Relaxed structures: Al0.375Ga0.625N/AlN on Al0.375Ga0.625N(0001)

Each layer is strained to the substrate's lattice, and an alloy is one quasirandom cell.

A superlattice of the two layers (Al32Ga16N48), relaxed in r2SCAN:
96
Lattice="6.304 0 0 -3.152 5.4594 0 0 0 30.0991" pbc="T T T"
N 1.539 0.928 0.643
N 4.766 0.929 0.64
N 0 3.599 0.632
N 3.153 3.643 0.621
Al -0.001 1.824 1.261
Ga 3.154 1.819 1.255
Ga -1.571 4.547 1.267
Ga 1.572 4.548 1.263
N 3.155 1.822 3.205
N -0.002 1.863 3.17
N -1.541 4.527 3.231
N 1.541 4.53 3.222
Ga 1.569 0.914 3.815
Ga 4.735 0.911 3.826
Al 0.003 3.634 3.827
Ga 3.149 3.642 3.837
N 0.036 3.657 5.739
N 1.576 0.913 5.765
N 4.729 0.872 5.787
N 3.118 3.657 5.798
Ga -0.001 1.824 6.392
Ga 3.154 1.818 6.407
Ga -1.57 4.548 6.39
Al 1.572 4.549 6.386
N 0 1.782 8.346
N 1.606 4.571 8.292
N 3.152 1.817 8.38
N -1.606 4.571 8.351
Al 1.573 0.912 8.933
Al 4.731 0.905 8.922
Ga 0.006 3.641 8.928
Al 3.146 3.644 8.91
N 1.538 0.929 10.832
N 4.765 0.925 10.825
N 3.148 3.646 10.804
N 0.002 3.602 10.878
Ga 3.152 1.82 11.441
Al -0.001 1.816 11.461
Ga -1.58 4.552 11.467
Ga 1.578 4.553 11.473
N 3.152 1.82 13.396
N -0.001 1.858 13.368
N -1.544 4.531 13.428
N 1.543 4.532 13.431
Ga 1.569 0.914 14.027
Ga 4.734 0.915 14.03
Al -0.001 3.632 14.019
Ga 3.152 3.64 14.038
N -0.001 3.635 15.929
N 1.574 0.912 15.991
N 4.729 0.912 15.992
N 3.152 3.637 15.997
Al 0 1.826 16.541
Al 3.151 1.819 16.549
Al -1.57 4.546 16.534
Al 1.569 4.545 16.534
N 0 1.823 18.432
N 3.152 1.818 18.437
N -1.572 4.548 18.428
N 1.572 4.547 18.428
Al 1.575 0.908 19.001
Al 4.728 0.908 19.001
Al 0 3.64 19.007
Al 3.152 3.64 18.998
N 1.575 0.909 20.892
N 4.729 0.909 20.892
N 0 3.639 20.896
N 3.152 3.64 20.89
Al 0 1.819 21.463
Al 3.152 1.82 21.461
Al -1.577 4.549 21.463
Al 1.577 4.549 21.463
N 0 1.819 23.353
N 3.152 1.82 23.352
N -1.577 4.549 23.354
N 1.577 4.549 23.354
Al 1.576 0.91 23.922
Al 4.728 0.91 23.923
Al 0 3.639 23.921
Al 3.152 3.639 23.925
N 1.577 0.91 25.812
N 4.727 0.91 25.812
N 0 3.64 25.811
N 3.152 3.639 25.816
Al 0 1.819 26.379
Al 3.152 1.818 26.386
Al -1.575 4.55 26.383
Al 1.575 4.55 26.383
N 0.001 1.819 28.266
N 3.152 1.817 28.277
N -1.574 4.551 28.274
N 1.574 4.551 28.274
Al 1.572 0.911 28.845
Al 4.732 0.911 28.844
Al 0 3.636 28.839
Al 3.152 3.641 28.835

A superlattice of the two layers (Al32Ga16N48), relaxed in r2SCAN:
96
Lattice="6.304 0 0 -3.152 5.4594 0 0 0 30.0991" pbc="T T T"
N 3.155 1.822 0.627
N -0.002 1.862 0.649
N 1.541 4.529 0.641
N -1.541 4.526 0.65
Ga 1.577 0.91 1.262
Ga 4.728 0.906 1.272
Al 0.004 3.641 1.272
Ga 3.149 3.641 1.273
N 1.579 0.911 3.21
N 4.726 0.871 3.232
N 0.036 3.661 3.183
N 3.118 3.658 3.236
Ga 0 1.824 3.83
Ga -1.571 4.547 3.834
Al 1.573 4.549 3.832
Ga 3.154 1.819 3.851
N 1.608 4.57 5.737
N 0.001 1.781 5.787
N 3.152 1.818 5.823
N -1.606 4.571 5.795
Al 1.573 0.912 6.377
Al 4.732 0.905 6.364
Ga 0.006 3.64 6.37
Al 3.147 3.644 6.355
N 3.149 3.645 8.247
N 1.538 0.929 8.277
N 4.766 0.926 8.266
N 0.002 3.601 8.319
Al -0.002 1.817 8.905
Ga 3.154 1.821 8.886
Ga -1.579 4.551 8.909
Ga 1.578 4.553 8.91
N 3.155 1.822 10.842
N -0.004 1.859 10.814
N -1.544 4.528 10.871
N 1.543 4.532 10.866
Ga 1.569 0.914 11.459
Ga 4.734 0.911 11.472
Al 0.002 3.634 11.461
Ga 3.149 3.642 11.48
N 1.574 0.912 13.411
N 4.731 0.871 13.434
N 0.036 3.657 13.371
N 3.118 3.659 13.44
Ga -0.001 1.828 14.039
Ga 3.153 1.82 14.044
Ga -1.568 4.545 14.033
Al 1.569 4.546 14.029
N 1.571 4.547 15.939
N 0 1.822 16.001
N 3.151 1.818 16.004
N -1.573 4.549 15.998
Al 4.727 0.902 16.544
Al 3.145 3.643 16.542
Al 1.575 0.909 16.557
Al 0.005 3.643 16.551
N 1.575 0.909 18.445
N 4.728 0.905 18.437
N 0.003 3.641 18.442
N 3.148 3.642 18.436
Al -0.001 1.819 19.01
Al 3.152 1.82 19.006
Al -1.577 4.549 19.01
Al 1.576 4.549 19.015
N -0.001 1.82 20.901
N 3.153 1.82 20.898
N -1.577 4.548 20.901
N 1.576 4.549 20.904
Al 1.576 0.91 21.469
Al 4.727 0.91 21.471
Al -0.001 3.639 21.471
Al 3.152 3.639 21.471
N 1.576 0.91 23.36
N 4.728 0.91 23.361
N 0 3.639 23.361
N 3.152 3.639 23.361
Al 0 1.819 23.93
Al 3.152 1.819 23.932
Al -1.576 4.55 23.93
Al 1.576 4.549 23.929
N 0.001 1.819 25.82
N 3.152 1.819 25.824
N -1.576 4.55 25.819
N 1.576 4.549 25.819
Al 1.574 0.909 26.393
Al 4.73 0.909 26.39
Al 0 3.639 26.386
Al 3.152 3.641 26.39
N 1.574 0.908 28.285
N 4.731 0.909 28.281
N 0 3.639 28.274
N 3.153 3.642 28.281
Al 3.153 1.821 28.841
Al 1.573 4.547 28.848
Al -0.001 1.824 28.853
Al -1.573 4.546 28.852
